Relaxed surfaces of YMnO3 (Pnma)

Miller indices refer to the conventional cell with roughly a = 5.9 Å, b = 7.5 Å, c = 5.3 Å. A slab's termination, or an adsorbate's site, needn't be the most stable one. Unless it was free, the lattice is the bulk crystal's, which may come from another functional.

A (001) slab with H added as an adsorbate (1 H, 8 Mn, 24 O and 8 Y atoms, net moment 33 μB), relaxed in r2SCAN+U with the first 12 atoms held:
41
Lattice="5.8344 0 0 0 7.3877 0 0 0 25.3477" pbc="T T F"
O 4.787 0.23 6.741
O 4.787 3.468 6.742
O 3.23 5.542 7.006
Mn 3.036 3.712 7.413
Mn 3.036 7.372 7.413
Y 0.244 1.848 7.455
Y 5.409 5.543 7.564
O 2.608 1.848 7.786
O 1.278 4.081 8.248
O 1.278 7.005 8.247
O 4.076 4.077 9.295
O 4.076 7.005 9.293
O 5.487 1.841 9.56
Y 2.438 5.536 9.9
Y 3.241 1.832 10.133
Mn 5.763 3.694 10.148
Mn 5.769 0.002 10.165
O 0.238 5.549 10.666
O 1.659 0.42 11.031
O 1.632 3.26 10.951
O 4.553 0.444 11.871
O 4.598 3.286 11.902
O 3.141 5.5 12.096
Mn 2.846 0.006 12.726
Mn 2.818 3.729 12.651
Y 0.314 1.884 12.752
Y 5.321 5.542 12.888
O 2.541 1.939 13.282
O 1.128 4.15 13.593
O 1.172 7.035 13.693
O 3.984 6.992 14.378
O 4.168 4.114 14.651
O 5.502 1.898 15.056
Y 3.21 1.966 15.326
Y 2.444 5.513 15.266
Mn 5.801 7.36 15.425
Mn 0.096 3.746 15.494
O 0.314 5.544 15.996
O 1.863 3.438 16.146
O 2.321 0.179 16.5
H 2.009 0.227 17.409

A (001) slab with H added as an adsorbate (1 H, 8 Mn, 24 O and 8 Y atoms, net moment 33 μB), relaxed in r2SCAN+U with the first 12 atoms held:
41
Lattice="5.8344 0 0 0 7.3877 0 0 0 25.3477" pbc="T T F"
O 4.787 0.23 6.741
O 4.787 3.468 6.742
O 3.23 5.542 7.006
Mn 3.036 3.712 7.413
Mn 3.036 7.372 7.413
Y 0.244 1.848 7.455
Y 5.409 5.543 7.564
O 2.608 1.848 7.786
O 1.278 4.081 8.248
O 1.278 7.005 8.247
O 4.076 4.077 9.295
O 4.076 7.005 9.293
O 5.49 1.847 9.541
Y 2.449 5.541 9.908
Mn 5.784 0.007 10.137
Y 3.251 1.846 10.101
Mn 5.785 3.686 10.135
O 0.254 5.54 10.633
O 1.651 0.436 10.983
O 1.653 3.264 10.989
O 4.633 0.419 11.878
O 4.639 3.278 11.875
O 3.136 5.54 12.191
Mn 2.845 0.01 12.686
Y 0.319 1.848 12.712
Mn 2.848 3.685 12.685
Y 5.346 5.537 12.824
O 2.542 1.85 13.346
O 1.108 4.149 13.681
O 1.106 6.935 13.67
O 4.213 4.108 14.626
O 4.222 6.965 14.631
O 5.49 1.848 15.06
Y 2.503 5.547 15.137
Mn 0.109 0.01 15.438
Y 3.132 1.861 15.412
Mn 0.109 3.69 15.444
O 1.867 0.192 16.145
O 1.869 3.521 16.162
O 0.16 5.545 16.267
H 0.617 5.544 17.117

A (001) slab with H added as an adsorbate (1 H, 8 Mn, 24 O and 8 Y atoms, net moment 33 μB), relaxed in r2SCAN+U with the first 12 atoms held:
41
Lattice="5.8344 0 0 0 7.3877 0 0 0 25.3477" pbc="T T F"
O 4.787 0.23 6.741
O 4.787 3.468 6.742
O 3.23 5.542 7.006
Mn 3.036 3.712 7.413
Mn 3.036 7.372 7.413
Y 0.244 1.848 7.455
Y 5.409 5.543 7.564
O 2.608 1.848 7.786
O 1.278 4.081 8.248
O 1.278 7.005 8.247
O 4.076 4.077 9.295
O 4.076 7.005 9.293
O 5.485 1.849 9.553
Y 2.442 5.54 9.909
Mn 5.775 0.005 10.144
Y 3.238 1.841 10.125
Mn 5.77 3.689 10.147
O 0.243 5.539 10.644
O 1.646 0.422 10.993
O 1.633 3.259 10.991
O 4.568 0.437 11.865
O 4.585 3.271 11.892
O 3.136 5.521 12.154
Mn 2.857 0.003 12.715
Mn 2.839 3.702 12.703
Y 0.298 1.851 12.751
Y 5.344 5.545 12.863
O 2.542 1.874 13.333
O 1.17 6.966 13.645
O 1.149 4.155 13.653
O 4.19 6.955 14.473
O 4.243 4.154 14.601
O 5.492 1.89 15.035
Y 2.546 5.554 15.205
Y 3.14 1.823 15.432
Mn 0.14 0.011 15.47
Mn 0.11 3.693 15.461
O 2.017 0.131 16.208
O 1.888 3.492 16.157
O 0.141 5.49 16.311
H 0.565 5.454 17.177

A (001) slab with H added as an adsorbate (1 H, 8 Mn, 24 O and 8 Y atoms, net moment 33 μB), relaxed in r2SCAN+U with the first 12 atoms held:
41
Lattice="5.8344 0 0 0 7.3877 0 0 0 25.3477" pbc="T T F"
O 4.787 0.23 6.741
O 4.787 3.468 6.742
O 3.23 5.542 7.006
Mn 3.036 3.712 7.413
Mn 3.036 7.372 7.413
Y 0.244 1.848 7.455
Y 5.409 5.543 7.564
O 2.608 1.848 7.786
O 1.278 4.081 8.248
O 1.278 7.005 8.247
O 4.076 4.077 9.295
O 4.076 7.005 9.293
O 5.482 1.848 9.542
Y 2.443 5.543 9.905
Mn 5.775 0.013 10.138
Y 3.245 1.858 10.117
Mn 5.783 3.688 10.146
O 0.245 5.551 10.646
O 1.642 0.441 10.961
O 1.653 3.284 10.998
O 4.597 0.422 11.896
O 4.658 3.3 11.889
O 3.106 5.564 12.189
Y 0.283 1.849 12.747
Mn 2.817 3.69 12.724
Mn 2.799 7.384 12.664
Y 5.319 5.531 12.805
O 2.499 1.808 13.316
O 1.041 6.942 13.647
O 1.008 4.087 13.768
O 3.966 4.048 14.652
O 4.043 7.019 14.701
O 5.393 1.848 15.106
Y 2.292 5.597 15.183
Y 3.09 1.722 15.35
Mn 5.684 3.753 15.452
Mn 5.799 7.347 15.495
O 0.144 5.519 16.032
O 1.715 0.219 16.174
O 1.756 3.428 16.365
H 1.574 3.46 17.31

A (001) slab with H added as an adsorbate (1 H, 8 Mn, 24 O and 8 Y atoms, net moment 33 μB), relaxed in r2SCAN+U with the first 12 atoms held:
41
Lattice="5.8344 0 0 0 7.3877 0 0 0 25.3477" pbc="T T F"
O 4.787 0.23 6.741
O 4.787 3.468 6.742
O 3.23 5.542 7.006
Mn 3.036 3.712 7.413
Mn 3.036 7.372 7.413
Y 0.244 1.848 7.455
Y 5.409 5.543 7.564
O 2.608 1.848 7.786
O 1.278 4.081 8.248
O 1.278 7.005 8.247
O 4.076 4.077 9.295
O 4.076 7.005 9.293
O 5.475 1.842 9.54
Y 2.449 5.539 9.908
Mn 5.775 0.019 10.139
Y 3.239 1.857 10.119
Mn 5.785 3.678 10.135
O 0.25 5.55 10.62
O 1.633 0.451 10.976
O 1.65 3.276 10.985
O 4.597 0.414 11.929
O 4.628 3.287 11.877
O 3.106 5.553 12.195
Mn 2.777 0.002 12.689
Mn 2.822 3.684 12.727
Y 5.342 5.534 12.749
Y 0.286 1.864 12.767
O 2.511 1.817 13.4
O 0.993 4.104 13.675
O 1.03 6.955 13.673
O 4.012 4.107 14.722
O 4.162 6.858 14.817
O 5.375 1.86 15.122
Y 2.195 5.494 15.233
H 4.514 6.011 15.212
Y 3.016 1.959 15.488
Mn 5.766 3.733 15.513
Mn 0.109 0.076 15.56
O 0.118 5.58 16.037
O 1.815 0.257 16.181
O 1.674 3.488 16.203

A (001) slab with H added as an adsorbate (1 H, 8 Mn, 24 O and 8 Y atoms, net moment 33 μB), relaxed in r2SCAN+U with the first 12 atoms held:
41
Lattice="5.8344 0 0 0 7.3877 0 0 0 25.3477" pbc="T T F"
O 4.787 0.23 6.741
O 4.787 3.468 6.742
O 3.23 5.542 7.006
Mn 3.036 3.712 7.413
Mn 3.036 7.372 7.413
Y 0.244 1.848 7.455
Y 5.409 5.543 7.564
O 2.608 1.848 7.786
O 1.278 4.081 8.248
O 1.278 7.005 8.247
O 4.076 4.077 9.295
O 4.076 7.005 9.293
O 5.486 1.85 9.562
Y 2.44 5.548 9.897
Mn 5.766 0 10.145
Y 3.238 1.865 10.128
Mn 5.771 3.69 10.16
O 0.239 5.535 10.658
O 1.64 0.432 10.943
O 1.65 3.271 11.022
O 4.61 0.397 11.917
O 4.56 3.249 11.872
O 3.15 5.577 12.094
Y 0.329 1.815 12.746
Mn 2.857 3.69 12.725
Mn 2.831 7.351 12.651
Y 5.336 5.543 12.883
O 2.561 1.763 13.273
O 1.148 6.937 13.587
O 1.189 4.044 13.693
O 4.011 4.107 14.379
O 4.193 6.975 14.666
O 5.53 1.802 15.057
Y 3.24 1.731 15.322
Y 2.482 5.57 15.282
Mn 5.803 3.737 15.413
Mn 0.126 7.338 15.493
O 0.346 5.543 15.997
O 1.888 0.266 16.144
O 2.434 3.537 16.523
H 2.036 3.479 17.396

A (001) slab (8 Mn, 24 O and 8 Y atoms, net moment 32 μB), relaxed in r2SCAN+U with the first 12 atoms held:
40
Lattice="5.8344 0 0 0 7.3877 0 0 0 25.3477" pbc="T T F"
O 4.787 0.23 6.741
O 4.787 3.468 6.742
O 3.23 5.542 7.006
Mn 3.036 3.712 7.413
Mn 3.036 7.372 7.413
Y 0.244 1.848 7.455
Y 5.409 5.543 7.564
O 2.608 1.848 7.786
O 1.278 4.081 8.248
O 1.278 7.005 8.247
O 4.076 4.077 9.295
O 4.076 7.005 9.293
O 5.486 1.848 9.566
Y 2.44 5.542 9.914
Mn 5.771 -0.001 10.148
Y 3.236 1.848 10.117
Mn 5.77 3.697 10.151
O 0.239 5.543 10.663
O 1.652 0.425 10.953
O 1.652 3.273 10.955
O 4.568 0.425 11.892
O 4.574 3.274 11.9
O 3.157 5.542 12.182
Mn 2.855 -0.001 12.7
Y 0.32 1.843 12.732
Mn 2.855 3.698 12.7
Y 5.358 5.54 12.934
O 2.572 1.849 13.283
O 1.165 4.082 13.559
O 1.157 7.009 13.55
O 4.2 4.08 14.606
O 4.2 7.002 14.595
O 5.529 1.846 15.063
Y 2.496 5.541 15.29
Y 3.165 1.851 15.396
Mn 0.121 3.713 15.439
Mn 0.123 7.37 15.435
O 0.315 5.542 15.851
O 1.876 0.23 16.104
O 1.873 3.47 16.114
